Relaxed structures: P-3m1 MgI2(0001) on F-43m GaAs(111)B

4 cells of MgI2(0001) on 4 of GaAs(111)B, with [1-210] along [10-1]; the film is strained by −3.9% and −3.9% in the plane and +2.2% along its normal. The learned potential PET-MAD placed the film on the substrate, for up to three pairs of terminations. DFT then relaxed up to 6 Å on each side of the interface, with the rest of the substrate held and the rest of the film rigid, and the same atoms of each slab alone.

The interface (28 As, 28 Ga, 24 I and 12 Mg atoms), relaxed in r2SCAN+rVV10:
92
Lattice="7.9899 0 0 -3.9949 6.9194 0 0 0 56" pbc="T T F"
Ga 3.992 2.481 7.508
Ga -2.154 5.673 7.508
Ga 2.153 5.671 7.504
As -0.003 0.291 7.592
As -1.746 3.308 7.59
As 1.741 3.31 7.589
As 0 6.915 7.652
Ga 0.002 0.004 10.073
Ga -1.991 3.454 10.073
Ga 1.993 3.455 10.07
Ga 0.003 6.918 10.148
As 1.993 1.155 10.938
As 6.001 1.155 10.938
As 0.002 4.604 10.937
As 3.996 4.611 10.927
Ga 1.998 1.153 13.374
Ga 5.992 1.153 13.374
Ga 0 4.613 13.374
Ga 3.995 4.613 13.374
As 0 2.307 14.19
As 3.995 2.307 14.19
As -1.998 5.766 14.19
As 1.998 5.766 14.19
Ga 0 2.307 16.636
Ga 3.995 2.307 16.636
Ga -1.998 5.766 16.636
Ga 1.998 5.766 16.636
As 0 0 17.452
As 3.995 0 17.452
As -1.997 3.46 17.452
As 1.997 3.46 17.452
Ga 0 0 19.898
Ga 3.995 0 19.898
Ga -1.997 3.46 19.898
Ga 1.997 3.46 19.898
As 1.998 1.153 20.714
As 5.992 1.153 20.714
As 0 4.613 20.714
As 3.995 4.613 20.714
Ga 1.998 1.153 23.16
Ga 5.992 1.153 23.16
Ga 0 4.613 23.16
Ga 3.995 4.613 23.16
As -0.001 2.299 23.919
As -2.006 5.771 23.911
As 2.004 5.771 23.919
As 3.99 2.309 24.141
Ga -0.008 2.143 26.334
Ga -2.142 5.849 26.326
Ga 2.134 5.854 26.334
Ga 3.969 2.32 26.747
As -1.897 3.522 27.21
As 1.856 3.541 27.224
As -0.005 6.8 27.211
As 0 -0.001 27.493
Ga -0.037 4.633 28.412
I 2.015 1.166 31.145
I 5.984 1.167 31.145
I 4 4.606 31.144
I 0.006 4.619 31.313
Mg 0.002 0.008 32.836
Mg 3.998 0.087 32.926
Mg 2.072 3.426 32.925
Mg 5.926 3.427 32.925
I 0.002 2.309 34.602
I -2.004 5.779 34.602
I 2.006 5.777 34.603
I 3.997 2.315 34.705
I 2.003 1.159 38.207
I 5.998 1.159 38.207
I 0.005 4.619 38.207
I 4 4.619 38.207
Mg 0.005 0.006 39.925
Mg 4 0.006 39.925
Mg -1.992 3.466 39.925
Mg 2.003 3.466 39.925
I 0.006 2.313 41.642
I 4.001 2.313 41.642
I -1.992 5.772 41.642
I 2.003 5.772 41.642
I 2.005 1.156 45.178
I 6 1.156 45.178
I 0.008 4.616 45.178
I 4.003 4.616 45.178
Mg 0.009 0.001 46.888
Mg 4.004 0.001 46.888
Mg -1.989 3.461 46.888
Mg 2.006 3.461 46.888
I 0.009 2.31 48.598
I 4.004 2.31 48.598
I -1.988 5.769 48.598
I 2.006 5.769 48.598

The strained slab of P-3m1 MgI2(0001) alone (24 I and 12 Mg atoms), relaxed in r2SCAN+rVV10:
36
Lattice="7.9899 0 0 -3.9949 6.9194 0 0 0 30.72" pbc="T T F"
I 2.006 1.158 6.689
I 6 1.158 6.687
I 0.006 4.616 6.688
I 4.001 4.618 6.69
Mg 0.006 0.003 8.399
Mg 4.001 0.004 8.399
Mg -1.991 3.464 8.402
Mg 2.001 3.465 8.402
I 0.004 2.311 10.112
I 3.999 2.311 10.111
I -1.991 5.771 10.112
I 2.004 5.771 10.112
I 2.003 1.157 13.642
I 5.998 1.157 13.642
I 0.006 4.617 13.642
I 4.001 4.617 13.642
Mg 0.006 0.004 15.36
Mg 4.001 0.004 15.36
Mg -1.992 3.464 15.36
Mg 2.003 3.464 15.36
I 0.007 2.311 17.077
I 4.001 2.311 17.077
I -1.991 5.77 17.077
I 2.004 5.77 17.077
I 2.006 1.154 20.613
I 6.001 1.154 20.613
I 0.008 4.614 20.613
I 4.003 4.614 20.613
Mg -1.988 3.459 22.323
Mg 2.007 3.459 22.323
Mg -3.985 6.918 22.323
Mg 0.01 6.918 22.323
I 0.01 2.308 24.033
I 4.005 2.308 24.033
I -1.988 5.767 24.033
I 2.007 5.767 24.033

The interface (28 As, 28 Ga, 24 I and 12 Mg atoms), relaxed in r2SCAN+rVV10:
92
Lattice="7.9899 0 0 -3.9949 6.9194 0 0 0 57.6" pbc="T T F"
As -2.003 5.761 7.231
Ga -2.003 3.704 8.789
Ga -3.782 6.794 8.798
Ga -0.223 6.79 8.8
As 5.984 1.148 9.318
Ga 1.994 3.463 9.673
As 1.994 1.129 9.937
As -0.03 4.619 9.938
As 4.017 4.624 9.941
Ga 5.992 1.155 12.035
Ga 1.997 1.166 12.359
Ga 0.011 4.606 12.359
Ga 3.985 4.607 12.362
As 0 2.307 13.093
As 3.995 2.307 13.093
As -1.998 5.766 13.093
As 1.998 5.766 13.093
Ga 0 2.307 15.54
Ga 3.995 2.307 15.54
Ga -1.998 5.766 15.54
Ga 1.998 5.766 15.54
As 0 0 16.355
As 3.995 0 16.355
As -1.997 3.46 16.355
As 1.997 3.46 16.355
Ga 0 0 18.802
Ga 3.995 0 18.802
Ga -1.997 3.46 18.802
Ga 1.997 3.46 18.802
As 1.998 1.153 19.617
As 5.992 1.153 19.617
As 0 4.613 19.617
As 3.995 4.613 19.617
Ga 1.998 1.153 22.063
Ga 5.992 1.153 22.063
Ga 0 4.613 22.063
Ga 3.995 4.613 22.063
As 0 2.307 22.879
As 3.995 2.307 22.879
As -1.998 5.766 22.879
As 1.998 5.766 22.879
Ga -0.007 2.286 25.323
Ga -2.018 5.778 25.324
Ga 2.011 5.782 25.323
Ga 3.987 2.311 25.35
As 7.987 0.002 26.112
As 1.953 3.485 26.149
As -1.969 3.48 26.154
As -0.004 6.884 26.154
Ga 7.987 0.002 28.539
Ga 3.987 0.526 28.54
Ga 2.44 3.204 28.531
Ga 5.533 3.203 28.54
As 1.923 1.128 29.617
As 6.056 1.116 29.618
As 3.979 4.69 29.617
I 0.015 2.309 32.986
I 4.007 2.307 32.99
I -1.981 5.762 32.979
I 2.009 5.762 32.985
Mg 4.012 0.001 34.707
Mg -1.984 3.455 34.709
Mg 2.018 3.455 34.712
Mg -3.978 6.916 34.707
I 2.016 1.146 36.432
I 6.013 1.148 36.432
I 0.018 4.611 36.43
I 4.015 4.612 36.433
I 0.022 2.302 40.017
I 4.017 2.302 40.017
I -1.976 5.761 40.017
I 2.019 5.761 40.017
Mg -1.976 3.455 41.734
Mg 2.019 3.455 41.734
Mg -3.973 6.915 41.734
Mg 0.022 6.915 41.734
I 2.02 1.148 43.452
I 6.015 1.148 43.452
I 0.022 4.608 43.452
I 4.017 4.608 43.452
I 0.02 2.298 46.987
I 4.015 2.298 46.987
I -1.977 5.758 46.987
I 2.018 5.758 46.987
Mg -1.978 3.449 48.698
Mg 2.017 3.449 48.698
Mg -3.976 6.909 48.698
Mg 0.019 6.909 48.698
I 2.019 1.144 50.407
I 6.014 1.144 50.407
I 0.021 4.604 50.407
I 4.016 4.604 50.407
